Relaxed structures from a DFT study of O2 adsorbed on Si-terminated C49-TiSi2(021) (axes a < c < b)

They can include metastable forms and reference structures, such as a clean host or a free molecule. Learned potentials proposed many of the starting structures, and made any amorphous part.

A slab (O2Si60Ti30), relaxed in rev-vdW-DF2 with the first 50 atoms held:
92
Lattice="11.7086 0 0 -1.6479 11.592 0 0 0 22.5" pbc="T T F"
Si 1.822 2.099 6
Si 10.859 4.418 6
Si 8.188 6.736 6
Si 5.517 9.055 6
Si 2.845 11.373 6
Si 8.806 2.053 6.371
Si 6.135 4.371 6.371
Si 3.464 6.689 6.371
Si 0.793 9.008 6.371
Si 9.83 11.326 6.371
Ti 7.108 0.096 7.026
Ti 4.437 2.414 7.026
Ti 1.766 4.732 7.026
Ti -0.906 7.051 7.026
Ti 8.132 9.369 7.026
Ti 11.299 2.226 7.299
Ti 8.627 4.544 7.299
Ti 5.956 6.863 7.299
Ti 3.285 9.181 7.299
Ti 0.614 11.499 7.299
Si 9.6 0.269 7.954
Si 6.929 2.587 7.954
Si 4.258 4.906 7.954
Si 1.586 7.224 7.954
Si -1.085 9.543 7.954
Si 4.876 0.222 8.325
Si 2.205 2.541 8.325
Si -0.466 4.859 8.325
Si 8.571 7.177 8.325
Si 5.9 9.496 8.325
Si 0.732 0.844 9.162
Si 9.77 3.162 9.162
Si 7.098 5.481 9.162
Si 4.427 7.799 9.162
Si 1.756 10.117 9.162
Si 7.717 0.797 9.533
Si 5.045 3.115 9.533
Si 2.374 5.434 9.533
Si -0.297 7.752 9.533
Si 8.74 10.07 9.533
Ti 3.347 1.158 10.188
Ti 0.676 3.477 10.188
Ti 9.713 5.795 10.188
Ti 7.042 8.114 10.188
Ti 4.371 10.432 10.188
Ti 10.209 0.97 10.46
Ti 7.538 3.289 10.46
Ti 4.866 5.607 10.46
Ti 2.195 7.926 10.46
Ti -0.476 10.244 10.46
Si 3.174 3.66 11.14
Si 0.499 5.966 11.143
Si 9.54 8.293 11.137
Si 6.869 10.608 11.133
Si 5.849 1.341 11.171
Si 1.129 1.326 11.504
Si 10.165 3.626 11.509
Si 7.516 5.957 11.52
Si 4.838 8.264 11.492
Si 2.141 10.546 11.481
Si 6.073 4.273 12.343
Si 3.386 6.534 12.335
Si 0.692 8.867 12.331
Si 9.713 11.224 12.319
Si 8.641 1.96 12.365
Si 3.858 1.798 12.716
Si 4.959 11.077 12.746
Si 1.263 4.127 12.817
Si 10.306 6.468 12.825
Si 7.629 8.799 12.812
Ti 11.233 2.18 13.317
Ti 5.9 6.856 13.319
Ti 3.266 9.087 13.311
Ti 0.533 11.434 13.298
Ti 8.604 4.484 13.359
Ti 1.151 6.669 13.632
Ti 10.172 9.03 13.614
Ti 7.469 11.338 13.621
Ti 3.874 4.255 13.688
Ti 6.252 2.071 13.877
Si 2.068 2.386 14.35
Si 2.966 11.497 14.286
Si -0.531 4.758 14.364
Si 8.53 7.14 14.389
Si 5.809 9.415 14.36
Si 9.892 11.45 14.636
Si 8.822 2.171 14.679
Si 6.38 4.755 14.73
Si 3.607 6.725 14.652
Si 0.901 9.098 14.652
O 5.222 3.572 15.063
O 5.488 0.922 15.232

A slab (O2Si60Ti30), relaxed in rev-vdW-DF2 with the first 50 atoms held:
92
Lattice="11.7086 0 0 -1.6479 11.592 0 0 0 22.5" pbc="T T F"
Si 1.822 2.099 6
Si 10.859 4.418 6
Si 8.188 6.736 6
Si 5.517 9.055 6
Si 2.845 11.373 6
Si 8.806 2.053 6.371
Si 6.135 4.371 6.371
Si 3.464 6.689 6.371
Si 0.793 9.008 6.371
Si 9.83 11.326 6.371
Ti 7.108 0.096 7.026
Ti 4.437 2.414 7.026
Ti 1.766 4.732 7.026
Ti -0.906 7.051 7.026
Ti 8.132 9.369 7.026
Ti 11.299 2.226 7.299
Ti 8.627 4.544 7.299
Ti 5.956 6.863 7.299
Ti 3.285 9.181 7.299
Ti 0.614 11.499 7.299
Si 9.6 0.269 7.954
Si 6.929 2.587 7.954
Si 4.258 4.906 7.954
Si 1.586 7.224 7.954
Si -1.085 9.543 7.954
Si 4.876 0.222 8.325
Si 2.205 2.541 8.325
Si -0.466 4.859 8.325
Si 8.571 7.177 8.325
Si 5.9 9.496 8.325
Si 0.732 0.844 9.162
Si 9.77 3.162 9.162
Si 7.098 5.481 9.162
Si 4.427 7.799 9.162
Si 1.756 10.117 9.162
Si 7.717 0.797 9.533
Si 5.045 3.115 9.533
Si 2.374 5.434 9.533
Si -0.297 7.752 9.533
Si 8.74 10.07 9.533
Ti 3.347 1.158 10.188
Ti 0.676 3.477 10.188
Ti 9.713 5.795 10.188
Ti 7.042 8.114 10.188
Ti 4.371 10.432 10.188
Ti 10.209 0.97 10.46
Ti 7.538 3.289 10.46
Ti 4.866 5.607 10.46
Ti 2.195 7.926 10.46
Ti -0.476 10.244 10.46
Si 5.848 1.337 11.132
Si 0.501 5.977 11.133
Si 9.534 8.291 11.136
Si 6.867 10.606 11.136
Si 3.18 3.665 11.155
Si 1.104 1.272 11.481
Si 10.17 3.642 11.495
Si 7.513 5.96 11.508
Si 4.843 8.276 11.508
Si 2.174 10.581 11.495
Si 8.691 1.937 12.314
Si 6.041 4.278 12.348
Si 3.385 6.582 12.349
Si 0.694 8.877 12.314
Si 9.709 11.187 12.325
Si 3.932 1.804 12.829
Si 1.233 4.147 12.827
Si 10.292 6.466 12.801
Si 7.616 8.776 12.819
Si 4.953 11.099 12.802
Ti 11.191 2.163 13.287
Ti 8.594 4.487 13.307
Ti 5.901 6.799 13.331
Ti 3.233 9.14 13.307
Ti 0.567 11.384 13.288
Ti 6.458 2.049 13.621
Ti 1.12 6.683 13.621
Ti 10.153 9.001 13.617
Ti 7.483 11.318 13.617
Ti 3.754 4.324 13.797
Si 1.917 2.211 14.19
Si 4.815 0.091 14.365
Si -0.587 4.78 14.364
Si 8.491 7.07 14.366
Si 5.805 9.402 14.366
Si 8.877 2.149 14.632
Si 0.878 9.091 14.632
Si 9.934 11.446 14.642
Si 6.278 4.482 14.661
Si 3.554 6.846 14.661
O 3.258 3.751 15.528
O 2.31 2.662 15.78

A slab (O2Si60Ti30), relaxed in rev-vdW-DF2 with the first 50 atoms held:
92
Lattice="11.7086 0 0 -1.6479 11.592 0 0 0 22.5" pbc="T T F"
Si 1.822 2.099 6
Si 10.859 4.418 6
Si 8.188 6.736 6
Si 5.517 9.055 6
Si 2.845 11.373 6
Si 8.806 2.053 6.371
Si 6.135 4.371 6.371
Si 3.464 6.689 6.371
Si 0.793 9.008 6.371
Si 9.83 11.326 6.371
Ti 7.108 0.096 7.026
Ti 4.437 2.414 7.026
Ti 1.766 4.732 7.026
Ti -0.906 7.051 7.026
Ti 8.132 9.369 7.026
Ti 11.299 2.226 7.299
Ti 8.627 4.544 7.299
Ti 5.956 6.863 7.299
Ti 3.285 9.181 7.299
Ti 0.614 11.499 7.299
Si 9.6 0.269 7.954
Si 6.929 2.587 7.954
Si 4.258 4.906 7.954
Si 1.586 7.224 7.954
Si -1.085 9.543 7.954
Si 4.876 0.222 8.325
Si 2.205 2.541 8.325
Si -0.466 4.859 8.325
Si 8.571 7.177 8.325
Si 5.9 9.496 8.325
Si 0.732 0.844 9.162
Si 9.77 3.162 9.162
Si 7.098 5.481 9.162
Si 4.427 7.799 9.162
Si 1.756 10.117 9.162
Si 7.717 0.797 9.533
Si 5.045 3.115 9.533
Si 2.374 5.434 9.533
Si -0.297 7.752 9.533
Si 8.74 10.07 9.533
Ti 3.347 1.158 10.188
Ti 0.676 3.477 10.188
Ti 9.713 5.795 10.188
Ti 7.042 8.114 10.188
Ti 4.371 10.432 10.188
Ti 10.209 0.97 10.46
Ti 7.538 3.289 10.46
Ti 4.866 5.607 10.46
Ti 2.195 7.926 10.46
Ti -0.476 10.244 10.46
Si 5.837 1.335 11.147
Si 0.508 5.97 11.139
Si 6.863 10.608 11.139
Si 3.156 3.653 11.151
Si 9.533 8.307 11.155
Si 1.144 1.32 11.52
Si 10.186 3.623 11.505
Si 7.494 5.943 11.513
Si 4.849 8.271 11.524
Si 2.166 10.591 11.516
Si 8.717 1.924 12.314
Si 6.025 4.261 12.323
Si 3.367 6.592 12.338
Si 0.677 8.905 12.341
Si 9.754 11.205 12.351
Si 10.344 6.481 12.623
Si 7.612 8.812 12.718
Si 3.911 1.831 12.841
Si 1.268 4.172 12.786
Si 4.955 11.092 12.824
Ti 8.573 4.437 13.312
Ti 3.248 9.132 13.333
Ti 0.562 11.436 13.348
Ti 11.25 2.207 13.359
Ti 5.963 6.821 13.427
Ti 6.478 2.066 13.62
Ti 3.78 4.39 13.607
Ti 1.108 6.695 13.631
Ti 7.497 11.327 13.607
Ti 10.076 8.926 13.786
Si 4.808 0.127 14.37
Si 2.082 2.501 14.37
Si 5.866 9.386 14.367
Si 10.897 4.962 14.499
Si 8.91 2.117 14.632
Si 6.176 4.461 14.647
Si 3.53 6.802 14.66
Si 8.272 6.84 14.728
Si 0.872 9.107 14.658
Si 9.923 11.439 14.666
O 9.18 5.409 15.094
O 9.246 8.073 15.238

A slab (O2Si60Ti30), relaxed in rev-vdW-DF2 with the first 50 atoms held:
92
Lattice="11.7086 0 0 -1.6479 11.592 0 0 0 22.5" pbc="T T F"
Si 1.822 2.099 6
Si 10.859 4.418 6
Si 8.188 6.736 6
Si 5.517 9.055 6
Si 2.845 11.373 6
Si 8.806 2.053 6.371
Si 6.135 4.371 6.371
Si 3.464 6.689 6.371
Si 0.793 9.008 6.371
Si 9.83 11.326 6.371
Ti 7.108 0.096 7.026
Ti 4.437 2.414 7.026
Ti 1.766 4.732 7.026
Ti -0.906 7.051 7.026
Ti 8.132 9.369 7.026
Ti 11.299 2.226 7.299
Ti 8.627 4.544 7.299
Ti 5.956 6.863 7.299
Ti 3.285 9.181 7.299
Ti 0.614 11.499 7.299
Si 9.6 0.269 7.954
Si 6.929 2.587 7.954
Si 4.258 4.906 7.954
Si 1.586 7.224 7.954
Si -1.085 9.543 7.954
Si 4.876 0.222 8.325
Si 2.205 2.541 8.325
Si -0.466 4.859 8.325
Si 8.571 7.177 8.325
Si 5.9 9.496 8.325
Si 0.732 0.844 9.162
Si 9.77 3.162 9.162
Si 7.098 5.481 9.162
Si 4.427 7.799 9.162
Si 1.756 10.117 9.162
Si 7.717 0.797 9.533
Si 5.045 3.115 9.533
Si 2.374 5.434 9.533
Si -0.297 7.752 9.533
Si 8.74 10.07 9.533
Ti 3.347 1.158 10.188
Ti 0.676 3.477 10.188
Ti 9.713 5.795 10.188
Ti 7.042 8.114 10.188
Ti 4.371 10.432 10.188
Ti 10.209 0.97 10.46
Ti 7.538 3.289 10.46
Ti 4.866 5.607 10.46
Ti 2.195 7.926 10.46
Ti -0.476 10.244 10.46
Si 5.848 1.323 11.144
Si 3.169 3.669 11.148
Si 9.539 8.289 11.13
Si 0.504 5.974 11.152
Si 6.854 10.604 11.158
Si 1.133 1.321 11.516
Si 10.187 3.628 11.521
Si 7.533 5.93 11.497
Si 4.85 8.285 11.539
Si 2.143 10.618 11.494
Si 8.73 1.918 12.346
Si 6.06 4.241 12.324
Si 0.675 8.917 12.325
Si 9.711 11.213 12.336
Si 3.395 6.623 12.376
Si 10.332 6.475 12.748
Si 7.646 8.773 12.662
Si 3.931 1.853 12.8
Si 4.938 11.111 12.778
Si 1.263 4.172 12.85
Ti 5.987 6.733 13.31
Ti 3.177 9.195 13.335
Ti 0.562 11.466 13.345
Ti 11.263 2.174 13.363
Ti 8.601 4.512 13.377
Ti 6.479 2.045 13.611
Ti 3.837 4.412 13.625
Ti 1.138 6.731 13.615
Ti 10.122 8.986 13.617
Ti 7.43 11.232 13.674
Si 4.784 0.181 14.346
Si 2.153 2.468 14.373
Si -0.575 4.838 14.374
Si 8.429 7.092 14.473
Si 6.269 4.425 14.649
Si 8.907 2.105 14.662
Si 3.565 6.92 14.732
Si 0.845 9.125 14.65
Si 9.887 11.4 14.652
Si 6.093 9.108 14.805
O 4.43 8.531 14.938
O 6.772 7.542 15.132
